Relaxed structures from a DFT study of Al(C2H5)3I adsorbed on Al-terminated γ-TiAl(110)

They can include metastable forms and reference structures, such as a clean host or a free molecule. Learned potentials proposed many of the starting structures, and made any amorphous part.

A slab (Al49C6H15ITi36), relaxed in rev-vdW-DF2 with the first 48 atoms held:
107
Lattice="12.1905 0 0 -4.0635 11.2331 0 0 0 30" pbc="T T F"
Al 0 1.404 6
Al 4.064 1.404 6
Al 8.127 1.404 6
Al 0 4.212 6
Al 4.064 4.212 6
Al 8.127 4.212 6
Al 0 7.021 6
Al 4.064 7.021 6
Al 8.127 7.021 6
Al 0 9.829 6
Al 4.064 9.829 6
Al 8.127 9.829 6
Ti 2.032 0 7.404
Ti 6.095 0 7.404
Ti 10.159 0 7.404
Ti 2.032 2.808 7.404
Ti 6.095 2.808 7.404
Ti 10.159 2.808 7.404
Ti -2.032 5.617 7.404
Ti 2.032 5.617 7.404
Ti 6.095 5.617 7.404
Ti -2.032 8.425 7.404
Ti 2.032 8.425 7.404
Ti 6.095 8.425 7.404
Al 0 1.404 8.808
Al 4.064 1.404 8.808
Al 8.127 1.404 8.808
Al 0 4.212 8.808
Al 4.064 4.212 8.808
Al 8.127 4.212 8.808
Al 0 7.021 8.808
Al 4.064 7.021 8.808
Al 8.127 7.021 8.808
Al 0 9.829 8.808
Al 4.064 9.829 8.808
Al 8.127 9.829 8.808
Ti 2.032 0 10.212
Ti 6.095 0 10.212
Ti 10.159 0 10.212
Ti 2.032 2.808 10.212
Ti 6.095 2.808 10.212
Ti 10.159 2.808 10.212
Ti -2.032 5.617 10.212
Ti 2.032 5.617 10.212
Ti 6.095 5.617 10.212
Ti -2.032 8.425 10.212
Ti 2.032 8.425 10.212
Ti 6.095 8.425 10.212
Al -0.002 1.403 11.634
Al 4.066 1.413 11.633
Al 8.125 1.398 11.638
Al -0.002 4.207 11.629
Al 4.064 4.225 11.644
Al 8.127 4.211 11.635
Al -0.002 7.019 11.631
Al 8.132 7.02 11.641
Al 0.001 9.834 11.625
Al 4.064 9.819 11.646
Al 8.128 9.826 11.634
Al 4.064 7.022 11.653
Ti 2.038 0.009 13.024
Ti 2.034 2.818 13.044
Ti 6.092 2.814 13.049
Ti 10.156 2.799 13.044
Ti -2.015 5.614 13.041
Ti -2.01 8.422 13.034
Ti 2.025 11.23 13.047
Ti 1.994 5.626 13.063
Ti 6.124 5.627 13.08
Ti 1.995 8.42 13.06
Ti 6.126 8.415 13.085
Ti 6.099 11.222 13.055
Al 0.007 1.401 14.364
Al 4.057 1.412 14.367
Al 8.123 1.395 14.368
Al -0.013 4.197 14.365
Al 4.058 4.228 14.374
Al 8.139 4.199 14.364
Al 4.041 7.022 14.389
Al -0.017 9.846 14.357
Al 4.053 9.816 14.375
Al 8.158 9.837 14.364
Al 8.155 7.017 14.466
Al -0.046 7.027 14.568
H 9.243 6.898 16.235
H -2.653 9.879 16.614
H 7.674 4.873 16.88
H 7.665 7.466 16.957
C 8.585 6.879 17.142
I 0.102 6.977 17.311
H -0.255 10.316 17.38
H 2.807 0.55 17.477
C 8.301 5.452 17.592
H 9.235 4.887 17.738
C -2.386 9.898 17.693
C -1.134 10.761 17.88
H -3.25 10.384 18.19
Al -2.375 8.002 18.298
H 7.759 5.443 18.551
H -0.865 10.861 18.944
C -2.21 7.493 20.203
H -2.032 6.406 20.276
H -0.135 8.104 20.581
H 8.988 7.653 20.668
C -1.141 8.257 21.002
H -1.329 9.342 20.996
H -1.099 7.943 22.058

A slab (Al49C6H15ITi36), relaxed in rev-vdW-DF2 with the first 48 atoms held:
107
Lattice="12.1905 0 0 -4.0635 11.2331 0 0 0 30" pbc="T T F"
Al 0 1.404 6
Al 4.064 1.404 6
Al 8.127 1.404 6
Al 0 4.212 6
Al 4.064 4.212 6
Al 8.127 4.212 6
Al 0 7.021 6
Al 4.064 7.021 6
Al 8.127 7.021 6
Al 0 9.829 6
Al 4.064 9.829 6
Al 8.127 9.829 6
Ti 2.032 0 7.404
Ti 6.095 0 7.404
Ti 10.159 0 7.404
Ti 2.032 2.808 7.404
Ti 6.095 2.808 7.404
Ti 10.159 2.808 7.404
Ti -2.032 5.617 7.404
Ti 2.032 5.617 7.404
Ti 6.095 5.617 7.404
Ti -2.032 8.425 7.404
Ti 2.032 8.425 7.404
Ti 6.095 8.425 7.404
Al 0 1.404 8.808
Al 4.064 1.404 8.808
Al 8.127 1.404 8.808
Al 0 4.212 8.808
Al 4.064 4.212 8.808
Al 8.127 4.212 8.808
Al 0 7.021 8.808
Al 4.064 7.021 8.808
Al 8.127 7.021 8.808
Al 0 9.829 8.808
Al 4.064 9.829 8.808
Al 8.127 9.829 8.808
Ti 2.032 0 10.212
Ti 6.095 0 10.212
Ti 10.159 0 10.212
Ti 2.032 2.808 10.212
Ti 6.095 2.808 10.212
Ti 10.159 2.808 10.212
Ti -2.032 5.617 10.212
Ti 2.032 5.617 10.212
Ti 6.095 5.617 10.212
Ti -2.032 8.425 10.212
Ti 2.032 8.425 10.212
Ti 6.095 8.425 10.212
Al 0.001 1.419 11.643
Al 4.063 1.397 11.621
Al 8.126 1.403 11.631
Al 4.07 4.213 11.642
Al 8.122 4.21 11.634
Al -0.001 7.006 11.645
Al 4.065 7.026 11.63
Al 8.127 7.023 11.628
Al -0.004 9.82 11.633
Al 4.065 9.829 11.633
Al 8.128 9.835 11.632
Al 0.004 4.213 11.655
Ti 2.021 0.003 13.039
Ti 10.164 0.012 13.045
Ti 6.1 2.803 13.032
Ti 6.102 5.621 13.032
Ti -2.036 8.415 13.045
Ti 2.021 8.416 13.044
Ti 6.107 8.436 13.036
Ti 2.033 11.22 13.035
Ti 2.076 2.819 13.079
Ti 10.126 2.821 13.071
Ti 2.074 5.609 13.084
Ti 10.123 5.602 13.072
Al 4.065 1.365 14.319
Al 4.08 7.051 14.345
Al 0.002 1.422 14.37
Al 8.108 1.394 14.363
Al 0.007 4.213 14.394
Al -0.006 7.004 14.373
Al 8.111 7.029 14.36
Al -0.007 9.817 14.359
Al 4.067 9.831 14.359
Al 8.127 9.837 14.366
Al 8.053 4.209 14.518
Al 4.118 4.229 14.623
H 5.073 3.166 16.486
C 4.421 4.041 16.683
H 4.96 4.984 16.88
H 2.559 2.961 16.99
H 4.122 0.966 17.393
C 3.115 3.797 17.443
I 8.207 4.433 17.391
H 2.472 4.688 17.364
H 6.653 1.252 17.524
C 4.695 0.736 18.309
H 0.811 10.881 18.299
C 6.006 1.534 18.377
Al 5.865 3.507 18.375
H 3.221 3.574 18.52
H 4.155 6.21 18.848
H 5.88 6.623 18.862
H 4.032 0.949 19.162
H 6.577 1.242 19.278
C 5.073 6.166 19.456
C 5.416 4.724 19.861
H 4.907 6.816 20.33
H 4.595 4.29 20.458
H 6.295 4.725 20.532

A slab (Al49C6H15ITi36), relaxed in rev-vdW-DF2 with the first 48 atoms held:
107
Lattice="12.1905 0 0 -4.0635 11.2331 0 0 0 30" pbc="T T F"
Al 0 1.404 6
Al 4.064 1.404 6
Al 8.127 1.404 6
Al 0 4.212 6
Al 4.064 4.212 6
Al 8.127 4.212 6
Al 0 7.021 6
Al 4.064 7.021 6
Al 8.127 7.021 6
Al 0 9.829 6
Al 4.064 9.829 6
Al 8.127 9.829 6
Ti 2.032 0 7.404
Ti 6.095 0 7.404
Ti 10.159 0 7.404
Ti 2.032 2.808 7.404
Ti 6.095 2.808 7.404
Ti 10.159 2.808 7.404
Ti -2.032 5.617 7.404
Ti 2.032 5.617 7.404
Ti 6.095 5.617 7.404
Ti -2.032 8.425 7.404
Ti 2.032 8.425 7.404
Ti 6.095 8.425 7.404
Al 0 1.404 8.808
Al 4.064 1.404 8.808
Al 8.127 1.404 8.808
Al 0 4.212 8.808
Al 4.064 4.212 8.808
Al 8.127 4.212 8.808
Al 0 7.021 8.808
Al 4.064 7.021 8.808
Al 8.127 7.021 8.808
Al 0 9.829 8.808
Al 4.064 9.829 8.808
Al 8.127 9.829 8.808
Ti 2.032 0 10.212
Ti 6.095 0 10.212
Ti 10.159 0 10.212
Ti 2.032 2.808 10.212
Ti 6.095 2.808 10.212
Ti 10.159 2.808 10.212
Ti -2.032 5.617 10.212
Ti 2.032 5.617 10.212
Ti 6.095 5.617 10.212
Ti -2.032 8.425 10.212
Ti 2.032 8.425 10.212
Ti 6.095 8.425 10.212
Al -0.004 1.399 11.634
Al 4.063 1.4 11.633
Al 8.13 1.412 11.639
Al 0 4.215 11.634
Al 4.063 4.207 11.624
Al 8.129 4.222 11.647
Al 0.005 7.021 11.641
Al 4.062 7.023 11.631
Al 0.002 9.828 11.634
Al 4.064 9.838 11.631
Al 8.125 9.817 11.644
Al 8.127 7.019 11.653
Ti 6.096 0.007 13.044
Ti 2.03 2.799 13.022
Ti 6.09 2.814 13.047
Ti 2.054 5.62 13.032
Ti 2.051 8.428 13.042
Ti -2.038 11.221 13.043
Ti 10.17 2.818 13.057
Ti -2 5.625 13.087
Ti 6.057 5.622 13.059
Ti -2.004 8.412 13.078
Ti 6.058 8.418 13.064
Ti 6.099 11.231 13.05
Al 0.007 1.399 14.369
Al 4.053 1.404 14.363
Al 8.128 1.415 14.368
Al 0.031 4.208 14.37
Al 4.043 4.194 14.355
Al 8.118 4.224 14.374
Al 8.103 7.018 14.389
Al 0.012 9.841 14.364
Al 4.053 9.846 14.366
Al 8.122 9.813 14.375
Al 0.032 7.026 14.458
Al 4.018 7.014 14.567
H 1.106 7.172 16.258
H 1.425 4.26 16.553
H -0.394 9.24 16.839
H -0.469 6.658 17.011
C 0.467 7.226 17.178
I 4.171 7.033 17.308
H 2.619 2.243 17.494
H 3.709 3.648 17.506
C 0.211 8.672 17.58
C 1.59 4.193 17.651
H 1.154 9.223 17.721
C 2.767 3.251 17.924
H 0.656 3.752 18.055
Al 1.678 6.066 18.316
H -0.348 8.726 18.527
H 2.937 3.12 19.005
C 1.924 6.439 20.245
H 3.136 8.268 20.209
H 1.404 8.567 20.4
H 2.724 5.768 20.61
H 1.005 6.08 20.75
C 2.218 7.882 20.68
H 2.353 7.972 21.771

A slab (Al49C6H15ITi36), relaxed in rev-vdW-DF2 with the first 48 atoms held:
107
Lattice="12.1905 0 0 -4.0635 11.2331 0 0 0 30" pbc="T T F"
Al 0 1.404 6
Al 4.064 1.404 6
Al 8.127 1.404 6
Al 0 4.212 6
Al 4.064 4.212 6
Al 8.127 4.212 6
Al 0 7.021 6
Al 4.064 7.021 6
Al 8.127 7.021 6
Al 0 9.829 6
Al 4.064 9.829 6
Al 8.127 9.829 6
Ti 2.032 0 7.404
Ti 6.095 0 7.404
Ti 10.159 0 7.404
Ti 2.032 2.808 7.404
Ti 6.095 2.808 7.404
Ti 10.159 2.808 7.404
Ti -2.032 5.617 7.404
Ti 2.032 5.617 7.404
Ti 6.095 5.617 7.404
Ti -2.032 8.425 7.404
Ti 2.032 8.425 7.404
Ti 6.095 8.425 7.404
Al 0 1.404 8.808
Al 4.064 1.404 8.808
Al 8.127 1.404 8.808
Al 0 4.212 8.808
Al 4.064 4.212 8.808
Al 8.127 4.212 8.808
Al 0 7.021 8.808
Al 4.064 7.021 8.808
Al 8.127 7.021 8.808
Al 0 9.829 8.808
Al 4.064 9.829 8.808
Al 8.127 9.829 8.808
Ti 2.032 0 10.212
Ti 6.095 0 10.212
Ti 10.159 0 10.212
Ti 2.032 2.808 10.212
Ti 6.095 2.808 10.212
Ti 10.159 2.808 10.212
Ti -2.032 5.617 10.212
Ti 2.032 5.617 10.212
Ti 6.095 5.617 10.212
Ti -2.032 8.425 10.212
Ti 2.032 8.425 10.212
Ti 6.095 8.425 10.212
Al 0.004 1.411 11.635
Al 4.061 1.396 11.635
Al 8.128 1.406 11.634
Al 0.001 4.226 11.646
Al 4.064 4.206 11.626
Al 8.125 4.212 11.63
Al 4.068 7.021 11.629
Al 8.12 7.021 11.639
Al -0.002 9.815 11.646
Al 4.066 9.835 11.628
Al 8.127 9.831 11.629
Al -0.002 7.021 11.655
Ti 10.161 0.014 13.035
Ti 2.035 2.815 13.047
Ti 6.086 2.797 13.035
Ti 10.167 2.821 13.047
Ti 6.078 5.615 13.033
Ti 6.079 8.428 13.033
Ti -2.029 11.225 13.047
Ti 2.03 11.222 13.046
Ti 2.073 5.626 13.063
Ti 10.117 5.631 13.088
Ti -2.074 8.411 13.088
Ti 2.074 8.415 13.064
Al 8.109 4.189 14.345
Al 8.114 9.853 14.343
Al 0.004 1.415 14.366
Al 4.064 1.393 14.368
Al 8.127 1.405 14.363
Al 0.01 4.232 14.374
Al 4.08 4.197 14.362
Al 0.019 7.021 14.388
Al 0.005 9.81 14.373
Al 4.084 9.846 14.363
Al 8.057 7.022 14.529
Al 4.133 7.021 14.553
H 7.424 6.11 16.448
H 7.332 7.957 16.426
H -2.259 7.184 16.701
C 7.716 7.057 16.941
I 3.902 6.95 17.299
C 9.148 7.135 17.479
H 5.823 4.044 17.662
H 5.593 9.935 17.736
H 7.585 4.123 17.84
H 7.361 9.967 17.856
H 9.373 6.255 18.104
H 9.273 8.027 18.113
C 6.638 4.057 18.406
Al 6.426 7.005 18.529
C 6.431 9.963 18.453
H 6.638 3.072 18.902
H 6.383 10.937 18.967
C 6.486 5.223 19.396
C 6.385 8.773 19.425
H 5.576 5.081 20.005
H 7.324 5.21 20.119
H 5.483 8.841 20.058
H 7.237 8.832 20.128

A slab (Al49C6H15ITi36), relaxed in rev-vdW-DF2 with the first 48 atoms held:
107
Lattice="12.1905 0 0 -4.0635 11.2331 0 0 0 30" pbc="T T F"
Al 0 1.404 6
Al 4.064 1.404 6
Al 8.127 1.404 6
Al 0 4.212 6
Al 4.064 4.212 6
Al 8.127 4.212 6
Al 0 7.021 6
Al 4.064 7.021 6
Al 8.127 7.021 6
Al 0 9.829 6
Al 4.064 9.829 6
Al 8.127 9.829 6
Ti 2.032 0 7.404
Ti 6.095 0 7.404
Ti 10.159 0 7.404
Ti 2.032 2.808 7.404
Ti 6.095 2.808 7.404
Ti 10.159 2.808 7.404
Ti -2.032 5.617 7.404
Ti 2.032 5.617 7.404
Ti 6.095 5.617 7.404
Ti -2.032 8.425 7.404
Ti 2.032 8.425 7.404
Ti 6.095 8.425 7.404
Al 0 1.404 8.808
Al 4.064 1.404 8.808
Al 8.127 1.404 8.808
Al 0 4.212 8.808
Al 4.064 4.212 8.808
Al 8.127 4.212 8.808
Al 0 7.021 8.808
Al 4.064 7.021 8.808
Al 8.127 7.021 8.808
Al 0 9.829 8.808
Al 4.064 9.829 8.808
Al 8.127 9.829 8.808
Ti 2.032 0 10.212
Ti 6.095 0 10.212
Ti 10.159 0 10.212
Ti 2.032 2.808 10.212
Ti 6.095 2.808 10.212
Ti 10.159 2.808 10.212
Ti -2.032 5.617 10.212
Ti 2.032 5.617 10.212
Ti 6.095 5.617 10.212
Ti -2.032 8.425 10.212
Ti 2.032 8.425 10.212
Ti 6.095 8.425 10.212
Al -0.001 1.393 11.638
Al 4.067 1.415 11.625
Al 8.125 1.401 11.639
Al -0.004 4.198 11.618
Al 4.064 4.223 11.637
Al 8.13 4.219 11.639
Al -0.001 7.02 11.625
Al 4.057 7.026 11.646
Al 8.134 7.026 11.647
Al 0.002 9.833 11.63
Al 4.057 9.824 11.646
Al 8.133 9.823 11.648
Ti 2.058 0 13.046
Ti 6.077 0.006 13.044
Ti 2.028 2.809 13.033
Ti 6.105 2.826 13.045
Ti 10.154 2.796 13.044
Ti -2.002 5.615 13.04
Ti 1.999 5.617 13.035
Ti 6.099 5.634 13.068
Ti -1.979 8.426 13.062
Ti 1.984 8.426 13.057
Ti 6.092 8.423 13.08
Ti 6.09 11.216 13.065
Al 4.067 1.439 14.344
Al -0.003 4.177 14.344
Al 0.011 1.389 14.367
Al 8.114 1.4 14.374
Al 4.047 4.228 14.363
Al 8.145 4.223 14.372
Al 4.016 7.024 14.384
Al 8.174 7.027 14.386
Al 4.025 9.822 14.385
Al 8.162 9.823 14.385
Al 0.001 7.006 14.53
Al 0.004 9.865 14.477
H -0.9 9.736 16.519
H 0.952 9.729 16.469
H 4.087 0.997 16.638
C 0.041 10.033 17.028
I 0.008 6.363 17.222
C 4.124 0.254 17.472
H 2.995 7.989 17.69
H 3.004 9.755 17.832
H -2.883 8.038 17.931
H 5.04 0.488 18.037
H 3.259 0.488 18.112
H -2.857 9.804 18.073
C 3.045 8.819 18.416
Al 0.093 8.785 18.632
C -2.863 8.868 18.659
H 4.043 8.78 18.883
H 8.37 8.841 19.204
C 1.902 8.739 19.442
C -1.642 8.772 19.589
H 2.013 7.826 20.054
H -1.717 7.864 20.214
H 1.988 9.578 20.158
H -1.653 9.616 20.305
